Relaxed structures from a DFT study of the Σ29 (423)[11-2] symmetric tilt grain boundary in CsCl-type IrAl

They can include metastable forms and reference structures, such as a clean host or a free molecule. Learned potentials proposed many of the starting structures, and made any amorphous part.

One form of the boundary (44 Al and 44 Ir atoms), relaxed in r2SCAN:
88
Lattice="7.3328 0 0 1.2221 6.5814 0 0 0 25.3877" pbc="T T T"
Al 7.507 2.121 0.142
Ir 6.282 4.395 0.463
Al 3.858 0.09 0.737
Ir 2.623 2.357 0.97
Al 1.384 4.628 1.293
Ir 6.29 0.318 1.548
Al 5.076 2.569 1.859
Ir 3.858 4.852 2.083
Al 1.404 0.517 2.333
Ir 7.492 2.785 2.632
Al 6.3 5.081 3.034
Ir 3.912 0.74 3.219
Al 2.623 3.008 3.417
Ir 1.394 5.316 3.713
Al 6.298 0.944 4.378
Ir 5.063 3.224 4.351
Al 3.831 5.521 4.616
Ir 1.43 1.209 4.708
Al 7.462 3.513 5.103
Ir 6.24 5.677 5.646
Al 3.802 1.392 5.786
Ir 2.551 3.68 5.77
Al 1.017 1.733 6.991
Al 4.861 3.768 7.052
Ir 3.536 6.064 7.08
Al 8.299 5.634 7.298
Ir 5.81 1.379 7.525
Ir 2.246 3.584 8.316
Al 3.467 1.289 8.463
Ir 5.947 5.533 8.638
Al 7.119 3.295 8.902
Ir 1.042 1.02 9.328
Al 3.513 5.366 9.536
Ir 4.723 3.073 9.804
Al 5.935 0.785 10.004
Ir 1.046 5.132 10.389
Al 2.256 2.844 10.683
Ir 3.499 0.585 10.944
Al 5.953 4.904 11.128
Ir 7.15 2.616 11.478
Al 1.036 0.346 11.783
Ir 3.51 4.671 12.033
Al 4.715 2.409 12.283
Ir 5.917 0.145 12.568
Al 1.048 4.46 12.835
Ir 2.273 2.187 13.157
Al 4.696 6.491 13.431
Ir 5.932 4.224 13.664
Al 7.171 1.953 13.987
Ir 2.265 6.263 14.242
Al 3.479 4.012 14.553
Ir 4.697 1.729 14.776
Al 7.151 6.065 15.026
Ir 1.063 3.796 15.326
Al 2.255 1.501 15.728
Ir 4.642 5.842 15.913
Al 5.932 3.574 16.111
Ir 7.161 1.265 16.407
Ir 3.491 3.358 17.045
Al 2.257 5.637 17.072
Al 4.724 1.06 17.31
Ir 7.125 5.372 17.402
Al 1.092 3.068 17.797
Ir 2.315 0.904 18.34
Ir 6.003 2.901 18.464
Al 4.753 5.189 18.48
Al 3.694 2.814 19.745
Al 7.538 4.849 19.685
Ir 5.019 0.517 19.774
Al 0.256 0.947 19.991
Ir 2.745 5.202 20.218
Ir 6.309 2.997 21.01
Al 5.088 5.292 21.157
Ir 2.607 1.048 21.332
Al 1.436 3.286 21.596
Ir 7.513 5.561 22.022
Al 5.042 1.216 22.23
Ir 3.832 3.509 22.498
Al 2.62 5.797 22.698
Ir 7.509 1.45 23.083
Al 6.299 3.737 23.377
Ir 5.056 5.997 23.638
Al 2.602 1.678 23.822
Ir 1.405 3.965 24.172
Al 7.519 6.235 24.477
Ir 5.045 1.91 24.726
Al 3.84 4.173 24.977
Ir 2.638 6.437 25.262

One form of the boundary (44 Al and 44 Ir atoms), relaxed in r2SCAN:
88
Lattice="7.3328 0 0 1.2221 6.5814 0 0 0 25.3112" pbc="T T T"
Ir 8.02 5.371 0.153
Al 5.588 1.07 0.461
Ir 4.354 3.331 0.699
Al 3.126 5.597 0.95
Ir 0.699 1.287 1.245
Al 6.793 3.558 1.567
Ir 5.566 5.838 1.795
Al 3.147 1.504 2.073
Ir 1.914 3.761 2.328
Al 8.002 6.05 2.688
Ir 5.592 1.725 2.918
Al 4.381 3.993 3.198
Ir 3.138 6.261 3.414
Al 0.67 1.957 3.852
Ir 6.794 4.186 4.019
Al 5.6 6.469 4.402
Ir 3.195 2.143 4.543
Al 1.878 4.333 4.752
Ir 6.747 0.139 5.138
Ir 4.379 4.624 5.637
Al 5.74 2.394 5.655
Al 1.885 0.427 5.794
Ir 4.199 0.507 7.046
Al 2.932 2.845 6.967
Ir 1.888 5.15 6.986
Al 6.659 4.786 7.088
Ir 0.493 2.503 7.821
Al 1.793 0.322 8.279
Ir 4.238 4.608 8.436
Al 5.432 2.309 8.513
Ir 6.608 0.041 8.936
Al 1.717 4.311 9.243
Ir 3.028 2.104 9.481
Al 5.46 6.414 9.673
Ir 6.639 4.133 10.019
Al 0.51 1.87 10.265
Ir 2.987 6.189 10.653
Al 4.222 3.925 10.855
Ir 5.417 1.654 11.135
Al 7.855 5.967 11.377
Ir 1.764 3.685 11.704
Al 2.986 1.428 11.975
Ir 5.424 5.74 12.233
Al 6.647 3.482 12.484
Ir 0.535 1.21 12.808
Al 2.967 5.511 13.117
Ir 4.201 3.251 13.354
Al 5.429 0.985 13.605
Ir 7.856 5.294 13.901
Al 1.762 3.024 14.223
Ir 2.989 0.744 14.45
Al 5.407 5.078 14.729
Ir 6.641 2.821 14.984
Al 0.553 0.532 15.344
Ir 2.963 4.856 15.574
Al 4.174 2.588 15.854
Ir 5.417 0.32 16.07
Al 7.885 4.625 16.508
Ir 1.761 2.396 16.675
Al 2.955 0.112 17.058
Ir 5.36 4.438 17.198
Al 6.677 2.248 17.407
Ir 1.808 6.442 17.794
Ir 4.176 1.958 18.293
Al 2.815 4.187 18.311
Al 6.67 6.154 18.45
Ir 6.667 1.431 19.642
Al 5.623 3.736 19.623
Al 1.896 1.795 19.743
Ir 4.356 6.074 19.701
Ir 8.062 4.078 20.477
Al 6.762 6.26 20.935
Ir 4.317 1.973 21.092
Al 3.123 4.273 21.169
Ir 1.947 6.54 21.592
Al 6.838 2.27 21.899
Ir 5.527 4.477 22.137
Al 3.095 0.168 22.328
Ir 1.916 2.448 22.674
Al 8.045 4.712 22.92
Ir 5.568 0.392 23.308
Al 4.333 2.657 23.511
Ir 3.138 4.927 23.791
Al 0.7 0.615 24.033
Ir 6.791 2.896 24.36
Al 5.569 5.153 24.63
Ir 3.131 0.841 24.888
Al 1.908 3.1 25.139

One form of the boundary (86 Al and 86 Ir atoms), relaxed in r2SCAN:
172
Lattice="7.3328 0 0 2.4443 13.1628 0 0 0 24.8093" pbc="T T T"
Al 5.024 1.928 0.072
Al 6.243 8.487 0.148
Ir 3.771 4.178 0.338
Ir 5.025 10.761 0.401
Al 2.554 6.44 0.636
Al 3.79 13.017 0.616
Ir 7.457 2.127 0.911
Ir 8.691 8.708 0.984
Al 6.244 4.399 1.17
Al 7.492 10.992 1.292
Ir 3.804 0.086 1.484
Ir 5.011 6.672 1.491
Al 2.55 2.349 1.712
Al 3.788 8.948 1.82
Ir 1.343 4.625 2
Ir 2.588 11.213 2.068
Al 7.464 6.893 2.349
Al 6.242 0.31 2.365
Ir 5.002 2.597 2.548
Ir 6.255 9.172 2.621
Al 3.793 4.849 2.825
Al 5.033 11.405 2.874
Ir 1.352 0.509 3.073
Ir 2.563 7.102 3.161
Al 7.424 2.804 3.436
Al 8.709 9.394 3.565
Ir 6.238 5.083 3.67
Ir 7.541 11.615 3.765
Al 3.82 0.725 3.949
Al 5.028 7.341 3.972
Ir 2.563 3.028 4.141
Ir 3.802 9.612 4.269
Al 1.306 5.318 4.597
Ir 6.237 0.925 4.817
Ir 7.462 7.56 4.87
Al 2.596 11.802 4.873
Al 5.004 3.23 5.118
Al 6.253 9.821 5.21
Ir 3.806 5.503 5.285
Ir 5.086 12.065 5.269
Al 1.346 1.097 5.423
Al 2.532 7.806 5.678
Ir 7.361 3.496 5.877
Ir 8.674 9.985 6.217
Ir 3.767 1.392 6.334
Al 6.309 5.717 6.364
Ir 4.973 7.965 6.373
Al 7.51 12.287 6.395
Al 2.483 3.764 6.495
Ir 1.251 1.851 7.639
Al 4.669 12.656 7.605
Ir 4.793 3.8 7.715
Al 3.552 6.123 7.651
Al 7.333 8.062 7.677
Ir 5.98 10.361 7.71
Al 6.021 1.483 7.76
Al 3.419 9.904 7.856
Ir 8.385 5.709 8.322
Ir 9.519 12.246 8.284
Al 2.37 3.571 8.932
Ir 3.577 1.29 9.05
Ir 4.758 7.9 9
Al 7.176 12.161 9.13
Al 6.003 5.577 9.153
Ir 8.439 9.83 9.31
Ir 7.159 3.277 9.549
Al 2.285 7.629 9.601
Al 1.047 0.93 9.831
Ir 4.768 11.895 10.016
Ir 3.579 5.378 10.075
Al 6.023 9.675 10.208
Al 4.792 3.088 10.295
Ir 7.222 7.388 10.535
Ir 5.981 0.777 10.575
Al 2.315 11.649 10.738
Al 1.069 5.127 10.83
Ir 3.543 9.435 11.109
Ir 2.316 2.847 11.254
Al 3.532 0.55 11.409
Al 4.782 7.191 11.409
Ir 5.977 4.911 11.72
Ir 7.216 11.459 11.655
Al 8.456 9.212 11.85
Al 7.187 2.626 11.978
Ir 2.324 6.93 12.216
Ir 1.094 0.338 12.265
Al 4.754 11.234 12.477
Al 3.534 4.676 12.553
Ir 6.006 8.984 12.743
Ir 4.752 2.402 12.806
Al 5.987 0.146 13.021
Al 7.223 6.722 13.041
Ir 2.32 11.036 13.316
Ir 1.086 4.454 13.389
Al 3.533 8.764 13.575
Al 2.285 2.17 13.697
Ir 4.766 6.491 13.896
Ir 5.973 13.077 13.889
Al 7.227 10.814 14.117
Al 5.989 4.214 14.225
Ir 8.434 8.537 14.404
Ir 7.189 1.95 14.473
Al 2.313 6.27 14.753
Al 3.535 12.853 14.769
Ir 3.522 3.991 15.026
Ir 4.775 10.566 14.953
Al 5.984 8.314 15.229
Al 4.744 1.758 15.279
Ir 8.425 12.654 15.478
Ir 7.214 6.061 15.566
Al 2.353 10.358 15.841
Al 1.068 3.768 15.97
Ir 3.539 8.079 16.075
Ir 2.236 1.548 16.17
Al 4.749 5.822 16.377
Al 5.957 12.438 16.354
Ir 7.214 10.135 16.545
Ir 5.975 3.551 16.674
Al 8.471 7.845 17.002
Ir 3.54 12.238 17.222
Al 7.181 1.361 17.278
Ir 2.315 5.603 17.275
Al 4.773 9.933 17.523
Al 3.525 3.342 17.615
Ir 4.691 1.097 17.673
Ir 5.971 7.66 17.689
Al 8.431 12.066 17.828
Al 7.245 5.357 18.083
Ir 2.416 9.666 18.281
Ir 1.103 3.177 18.622
Ir 6.01 11.77 18.739
Al 2.267 0.875 18.8
Ir 4.804 5.198 18.777
Al 3.469 7.445 18.768
Al 7.294 9.399 18.899
Al 5.108 0.506 20.009
Ir 8.526 11.312 20.043
Ir 3.797 2.802 20.114
Al 2.444 5.1 20.081
Al 6.225 7.04 20.056
Ir 4.984 9.363 20.12
Al 3.756 11.68 20.164
Al 6.359 3.258 20.261
Ir 0.258 0.917 20.689
Ir 1.392 7.454 20.727
Al 7.407 9.592 21.336
Ir 5.019 5.263 21.405
Al 2.601 1.002 21.535
Ir 6.2 11.873 21.455
Al 3.774 7.585 21.558
Ir 1.338 3.332 21.715
Al 7.492 5.534 22.006
Ir 2.618 9.886 21.954
Al 8.73 12.233 22.236
Ir 5.01 1.268 22.421
Ir 6.198 7.785 22.479
Al 3.755 3.488 22.613
Al 4.985 10.075 22.699
Ir 2.555 5.775 22.94
Ir 3.796 12.386 22.98
Al 7.462 1.514 23.142
Al 8.708 8.036 23.235
Ir 6.234 3.728 23.513
Ir 7.461 10.316 23.659
Al 4.995 5.972 23.813
Al 6.245 12.613 23.814
Ir 2.561 1.703 24.06
Ir 3.8 8.252 24.125
Al 1.321 3.951 24.255
Al 2.59 10.537 24.383
Ir 7.453 6.233 24.62
Ir 8.683 12.824 24.67

One form of the boundary (44 Al and 44 Ir atoms), relaxed in r2SCAN:
88
Lattice="7.3328 0 0 1.2221 6.5814 0 0 0 25.3366" pbc="T T T"
Ir 5.024 5.585 0.199
Al 2.587 1.279 0.471
Ir 1.372 3.541 0.723
Al 7.469 5.808 0.98
Ir 5.034 1.504 1.296
Al 3.818 3.766 1.602
Ir 2.583 6.033 1.805
Al 7.482 1.73 2.145
Ir 6.257 3.983 2.406
Al 5.027 6.27 2.725
Ir 2.613 1.951 2.962
Al 1.37 4.18 3.217
Ir 7.458 6.476 3.422
Al 5.044 2.19 3.905
Ir 3.82 4.455 4.061
Al 1.361 0.088 4.265
Ir 7.468 2.344 4.646
Al 6.266 4.637 4.941
Ir 3.859 0.375 5.213
Al 2.604 2.648 5.592
Ir 1.328 4.826 5.598
Al 6.387 0.415 5.869
Ir 1.474 0.542 6.648
Ir 4.611 4.823 6.829
Al 6.023 2.774 6.941
Al 2.328 4.606 7.734
Ir 3.56 2.208 7.889
Al 4.721 0.011 8.06
Ir 7.192 4.42 8.411
Al 1.056 2.105 8.553
Ir 3.592 6.399 9.078
Al 4.754 4.107 9.241
Ir 5.996 1.859 9.492
Al 8.433 6.238 9.678
Ir 2.298 3.903 10.113
Al 3.553 1.657 10.365
Ir 5.998 5.972 10.67
Al 7.181 3.699 10.858
Ir 1.086 1.44 11.179
Al 3.534 5.743 11.485
Ir 4.744 3.484 11.764
Al 5.983 1.219 11.978
Ir 1.088 5.518 12.283
Al 2.299 3.255 12.59
Ir 3.531 0.996 12.867
Al 5.968 5.302 13.139
Ir 7.183 3.04 13.391
Al 1.086 0.774 13.648
Ir 3.521 5.077 13.964
Al 4.737 2.816 14.27
Ir 5.971 0.548 14.473
Al 1.073 4.852 14.814
Ir 2.298 2.598 15.074
Al 3.528 0.312 15.393
Ir 5.942 4.63 15.63
Al 7.185 2.401 15.885
Ir 1.097 0.105 16.09
Al 3.511 4.392 16.573
Ir 4.735 2.126 16.729
Al 7.194 6.494 16.934
Ir 1.087 4.237 17.315
Al 2.289 1.945 17.61
Ir 4.696 6.206 17.882
Ir 7.227 1.756 18.266
Al 5.951 3.933 18.26
Al 2.168 6.166 18.537
Ir 7.081 6.04 19.317
Ir 3.944 1.758 19.498
Al 2.532 3.808 19.609
Al 6.227 1.976 20.403
Ir 4.995 4.373 20.557
Al 3.834 6.57 20.729
Ir 1.363 2.161 21.08
Al 7.499 4.477 21.221
Ir 4.963 0.182 21.747
Al 3.801 2.474 21.909
Ir 2.559 4.723 22.16
Al 0.122 0.343 22.347
Ir 6.257 2.678 22.782
Al 5.002 4.925 23.034
Ir 2.557 0.609 23.339
Al 1.374 2.882 23.526
Ir 7.469 5.141 23.847
Al 5.021 0.838 24.154
Ir 3.811 3.098 24.432
Al 2.572 5.362 24.646
Ir 7.467 1.064 24.951
Al 6.256 3.326 25.258

The cleaved cell (44 Al and 44 Ir atoms), relaxed in r2SCAN:
88
Lattice="7.3328 0 0 1.2221 6.5814 0 0 0 38.3877" pbc="T T F"
Al 1.029 1.654 7.066
Ir 3.423 5.965 7.384
Al 4.749 3.732 7.475
Ir 5.958 1.46 7.87
Al 8.339 5.711 7.879
Ir 2.279 3.483 8.312
Al 3.495 1.245 8.383
Ir 5.967 5.574 8.845
Al 7.16 3.346 8.952
Ir 1.055 1.034 9.512
Al 3.501 5.352 9.708
Ir 4.719 3.072 10
Al 5.941 0.812 10.235
Ir 1.054 5.129 10.534
Al 2.271 2.865 10.758
Ir 3.486 0.609 11.098
Al 5.937 4.912 11.28
Ir 7.162 2.641 11.638
Al 1.045 0.363 11.939
Ir 3.497 4.674 12.192
Al 4.713 2.411 12.448
Ir 5.922 0.145 12.732
Al 1.052 4.462 12.999
Ir 2.273 2.204 13.312
Al 4.688 6.506 13.564
Ir 5.926 4.241 13.823
Al 7.173 1.967 14.133
Ir 2.262 6.274 14.401
Al 3.476 4.022 14.704
Ir 4.696 1.736 14.931
Al 7.149 6.074 15.185
Ir 1.06 3.808 15.488
Al 2.252 1.513 15.87
Ir 4.638 5.854 16.067
Al 5.929 3.584 16.262
Ir 7.158 1.276 16.561
Ir 3.491 3.364 17.197
Al 2.254 5.648 17.215
Al 4.721 1.067 17.461
Ir 7.121 5.38 17.558
Al 1.092 3.074 17.951
Ir 2.315 0.911 18.503
Ir 5.997 2.908 18.617
Al 4.747 5.195 18.63
Al 7.535 4.853 19.838
Ir 5.011 0.52 19.925
Al 3.682 2.82 19.897
Al 0.249 0.942 20.162
Ir 2.741 5.207 20.375
Ir 6.3 3.002 21.154
Al 5.083 5.297 21.307
Ir 2.602 1.052 21.482
Al 1.43 3.292 21.755
Ir 7.507 5.569 22.17
Al 5.036 1.224 22.384
Ir 3.828 3.514 22.653
Al 2.613 5.804 22.859
Ir 7.503 1.458 23.231
Al 6.296 3.741 23.519
Ir 5.046 6.003 23.781
Al 2.595 1.685 23.983
Ir 1.399 3.973 24.321
Al 7.515 6.242 24.621
Ir 5.043 1.919 24.876
Al 3.826 4.179 25.143
Ir 2.623 6.446 25.416
Al 7.511 2.13 25.687
Ir 6.279 4.402 25.975
Al 3.838 0.092 26.256
Ir 2.614 2.359 26.506
Al 1.393 4.637 26.858
Ir 6.282 0.329 27.074
Al 5.059 2.582 27.421
Ir 3.849 4.852 27.62
Al 1.396 0.529 27.927
Ir 7.496 2.799 28.16
Al 6.297 5.056 28.474
Ir 3.853 0.738 28.681
Al 2.623 3.031 28.988
Ir 1.4 5.326 29.297
Al 6.306 0.971 29.783
Ir 5.111 3.199 29.869
Ir 1.428 1.213 30.291
Al 3.79 5.491 30.275
Al 7.529 3.462 30.766
Ir 6.206 5.698 30.8
Al 3.862 1.359 31.22
Ir 2.654 3.498 31.322

The cleaved cell (44 Al and 44 Ir atoms), relaxed in r2SCAN:
88
Lattice="7.3328 0 0 1.2221 6.5814 0 0 0 38.3877" pbc="T T F"
Al 5.881 6.233 6.877
Ir 7.058 3.96 7.204
Al 1.059 1.729 7.302
Al 4.635 3.708 7.693
Ir 3.482 6.038 7.698
Ir 5.914 1.481 8.125
Al 8.353 5.82 8.209
Ir 2.271 3.566 8.676
Al 3.462 1.342 8.768
Ir 5.915 5.612 9.323
Al 7.14 3.347 9.529
Ir 1.02 1.068 9.833
Al 3.466 5.387 10.062
Ir 4.689 3.123 10.353
Al 5.908 0.862 10.564
Ir 1.018 5.184 10.921
Al 2.239 2.903 11.121
Ir 3.462 0.637 11.451
Al 5.903 4.941 11.729
Ir 7.128 2.672 12.024
Al 1.025 0.407 12.296
Ir 3.462 4.717 12.568
Al 4.673 2.449 12.811
Ir 5.898 0.196 13.105
Al 1.022 4.506 13.381
Ir 2.24 2.239 13.671
Al 4.662 6.546 13.937
Ir 5.897 4.273 14.208
Al 7.146 2.001 14.524
Ir 2.235 6.314 14.772
Al 3.444 4.059 15.079
Ir 4.664 1.776 15.304
Al 7.121 6.114 15.558
Ir 1.034 3.843 15.861
Al 2.225 1.549 16.246
Ir 4.61 5.89 16.44
Al 5.901 3.617 16.646
Ir 7.13 1.31 16.94
Ir 3.464 3.4 17.573
Al 2.228 5.681 17.601
Al 4.694 1.104 17.836
Ir 7.097 5.416 17.93
Al 1.067 3.106 18.327
Ir 2.291 0.941 18.877
Ir 5.975 2.944 18.997
Al 4.731 5.23 19.007
Al 7.524 4.893 20.208
Ir 4.997 0.558 20.298
Al 3.663 2.853 20.268
Al 0.234 0.972 20.564
Ir 2.73 5.242 20.75
Ir 6.293 3.045 21.531
Al 5.073 5.339 21.687
Ir 2.594 1.092 21.853
Al 1.423 3.332 22.125
Ir 7.496 5.61 22.539
Al 5.029 1.26 22.756
Ir 3.826 3.55 23.024
Al 2.607 5.84 23.231
Ir 7.494 1.492 23.597
Al 6.289 3.78 23.907
Ir 5.039 6.043 24.164
Al 2.586 1.72 24.343
Ir 1.395 4.015 24.675
Al 7.509 6.274 25
Ir 5.035 1.945 25.253
Al 3.831 4.216 25.504
Ir 2.618 6.48 25.79
Al 7.494 2.162 26.045
Ir 6.285 4.444 26.365
Al 3.841 0.138 26.674
Ir 2.593 2.404 26.838
Al 1.391 4.682 27.225
Ir 6.283 0.352 27.47
Al 5.053 2.612 27.771
Ir 3.859 4.884 27.964
Al 1.396 0.558 28.294
Ir 7.481 2.842 28.504
Al 6.275 5.125 29.047
Ir 3.875 0.75 29.112
Al 2.624 3.025 29.251
Ir 1.374 5.343 29.679
Al 6.289 0.985 30.073
Ir 5.049 3.268 30.193
Al 3.841 5.565 30.54
Ir 1.436 1.299 30.636
Al 7.416 3.542 31.014
Ir 2.555 3.568 31.511
